Relaxed surfaces of Zn2TeNiRe2O14 (P-31c)

Miller indices refer to the conventional cell with roughly a = 5.0 Å, c = 23.4 Å. A slab's termination, or an adsorbate's site, needn't be the most stable one. Unless it was free, the lattice is the bulk crystal's, which may come from another functional.

A (0001) slab (2 Ni, 28 O, 4 Re, 2 Te and 4 Zn atoms), relaxed in r2SCAN+rVV10:
40
Lattice="4.9712 0 0 -2.4856 4.3052 0 0 0 37.8467" pbc="T T F"
O 2.486 1.435 7.278
Re 2.486 1.435 8.971
O 1.579 0.078 9.574
O 4.114 1.329 9.574
O 1.763 2.899 9.574
Zn 0 0 10.881
O 0.86 1.569 12.024
O -1.557 2.776 12.024
O 0.697 4.266 12.024
Te 2.486 1.435 13.062
Ni 0 2.87 13.061
O -0.86 1.57 14.099
O 1.555 2.775 14.099
O -0.696 4.265 14.099
Zn 0 0 15.235
O 3.4 0.094 16.546
O 0.867 1.314 16.546
O 3.19 2.897 16.546
Re 2.486 1.435 17.163
O 2.486 1.435 18.865
O 0 2.87 18.982
Re 0 2.87 20.684
O -0.704 1.408 21.301
O 1.618 2.991 21.301
O -0.914 4.211 21.301
Zn 0 0 22.612
O 3.181 0.041 23.748
O 0.93 1.53 23.748
O 3.345 2.735 23.748
Ni 2.486 1.435 24.786
Te 0 2.87 24.785
O 1.789 0.04 25.823
O 4.042 1.529 25.823
O 1.625 2.736 25.823
Zn 0 0 26.966
O 0.722 1.406 28.273
O -1.629 2.976 28.273
O 0.906 4.228 28.273
Re 0 2.87 28.876
O 0 2.87 30.568

A (0001) slab (4 Ni, 56 O, 8 Re, 4 Te and 8 Zn atoms), relaxed in r2SCAN+rVV10 with the first 42 atoms held:
80
Lattice="4.9712 0 0 -2.4856 4.3052 0 0 0 61.2881" pbc="T T F"
O 2.486 1.435 18.866
O 0 2.87 18.981
Re 0 2.87 20.682
O -0.704 1.408 21.299
O 1.618 2.991 21.299
O -0.914 4.211 21.299
Zn 0 0 22.61
O 3.182 0.04 23.746
O 0.93 1.53 23.746
O 3.345 2.735 23.746
Ni 2.486 1.435 24.784
Te 0 2.87 24.784
O 1.79 0.04 25.821
O 4.041 1.53 25.821
O 1.626 2.735 25.821
Zn 0 0 26.957
O 0.704 1.408 28.268
O -1.618 2.991 28.268
O 0.914 4.211 28.268
Re 0 2.87 28.885
O 0 2.87 30.587
O 2.486 1.435 30.701
Re 2.486 1.435 32.403
O 1.571 0.094 33.02
O 4.104 1.314 33.02
O 1.781 2.897 33.02
Zn 0 0 34.331
O 0.86 1.57 35.467
O -1.556 2.775 35.467
O 0.696 4.265 35.467
Te 2.486 1.435 36.504
Ni 0 2.87 36.504
O -0.86 1.57 37.542
O 1.556 2.775 37.542
O -0.696 4.265 37.542
Zn 0 0 38.678
O 3.4 0.094 39.989
O 0.867 1.314 39.989
O 3.19 2.897 39.989
Re 2.486 1.435 40.606
O 2.486 1.435 42.307
O 0 2.87 42.422
O 2.486 1.435 7.281
Re 2.486 1.435 8.973
O 1.58 0.077 9.576
O 4.115 1.33 9.576
O 1.762 2.898 9.576
Zn 0 0 10.882
O 0.86 1.569 12.025
O -1.557 2.776 12.025
O 0.697 4.266 12.025
Te 2.486 1.435 13.063
Ni 0 2.87 13.062
O -0.86 1.571 14.1
O 1.555 2.775 14.1
O -0.695 4.264 14.1
Zn 0 0 15.236
O 3.4 0.094 16.547
O 0.867 1.314 16.547
O 3.19 2.897 16.547
Re 2.486 1.435 17.164
Re 0 2.87 44.124
O -0.704 1.408 44.741
O 1.618 2.992 44.741
O -0.914 4.211 44.741
Zn 0 0 46.052
O 3.181 0.041 47.188
O 0.93 1.53 47.188
O 3.345 2.735 47.188
Ni 2.486 1.435 48.226
Te 0 2.87 48.225
O 1.789 0.039 49.263
O 4.043 1.529 49.263
O 1.625 2.737 49.263
Zn 0 0 50.407
O 0.724 1.407 51.712
O -1.629 2.975 51.712
O 0.905 4.228 51.712
Re 0 2.87 52.315
O 0 2.87 54.007
